Relaxed structures: Fm-3m Al(111) on P21/c MoO2(10-1)

4 cells of Al(111) on 1 of MoO2(10-1), with [1-21] along [010]; the film is strained by −0.1% and −1.0% in the plane and +0.6% along its normal. The learned potential PET-MAD placed the film on the substrate, for up to three pairs of terminations. DFT then relaxed up to 6 Å on each side of the interface, with the rest of the substrate held and the rest of the film rigid, and the same atoms of each slab alone.

The interface (Al24Mo10O20), relaxed in r2SCAN+rVV10:
54
Lattice="4.8651 0 0 0 5.5687 0 0 0 38.4" pbc="T T F"
O 2.502 3.88 6.769
O 3.004 1.195 7.068
Mo 2.446 5.237 8.088
Mo 2.501 2.646 8.234
O 1.345 1.166 8.96
O 1.301 3.983 9.124
O 3.786 5.324 9.385
O 3.866 2.633 9.51
Mo 0.01 1.041 10.495
Mo 4.824 4.136 10.616
O 0.969 2.561 11.474
O 1.082 5.424 11.634
O 3.488 1.197 11.813
O 3.401 4.048 11.971
Mo 2.395 2.472 12.874
Mo 2.471 0.005 13.037
O 1.434 3.995 13.915
O 1.329 1.274 14.052
O 3.758 2.648 14.271
O 3.871 5.489 14.444
Mo 0.04 3.903 15.31
Mo 4.858 1.475 15.404
O 1.202 2.695 16.41
O 0.906 5.468 16.465
O 3.621 4.068 16.866
O 3.592 1.273 17.015
Mo 2.452 2.816 17.891
Mo 2.453 5.323 18.014
Al 4.806 5.549 18.033
O 1.017 1.288 18.758
O 0.875 4.08 18.76
Al 0.465 2.675 19.916
Al 2.991 1.256 20.141
Al 3.036 4.086 20.253
Al 4.534 1.224 22.339
Al 2.052 2.623 22.355
Al 4.545 4.026 22.39
Al 2.077 5.427 22.419
Al 2.903 1.229 24.725
Al 0.471 2.621 24.725
Al 2.903 4.013 24.725
Al 0.471 5.405 24.725
Al 1.281 1.229 27.035
Al 3.714 2.621 27.035
Al 1.281 4.013 27.035
Al 3.714 5.405 27.035
Al 4.525 1.224 29.341
Al 2.093 2.616 29.341
Al 4.525 4.008 29.341
Al 2.093 5.401 29.341
Al 2.907 1.218 31.668
Al 0.474 2.61 31.668
Al 2.907 4.003 31.668
Al 0.474 5.395 31.668

The strained slab of Fm-3m Al(111) alone (Al24), relaxed in r2SCAN+rVV10:
24
Lattice="4.8651 0 0 0 5.5687 0 0 0 25.6" pbc="T T F"
Al 1.16 1.216 7.013
Al 3.592 2.608 7.013
Al 1.16 4.001 7.013
Al 3.592 5.393 7.013
Al 4.406 1.223 9.339
Al 1.974 2.615 9.339
Al 4.406 4.007 9.339
Al 1.974 5.399 9.339
Al 2.785 1.227 11.644
Al 0.353 2.619 11.644
Al 2.785 4.011 11.644
Al 0.353 5.404 11.644
Al 1.163 1.227 13.955
Al 3.596 2.619 13.955
Al 1.163 4.011 13.955
Al 3.596 5.404 13.955
Al 4.407 1.222 16.261
Al 1.975 2.615 16.261
Al 4.407 4.007 16.261
Al 1.975 5.399 16.261
Al 2.789 1.217 18.588
Al 0.356 2.609 18.588
Al 2.789 4.001 18.588
Al 0.356 5.393 18.588
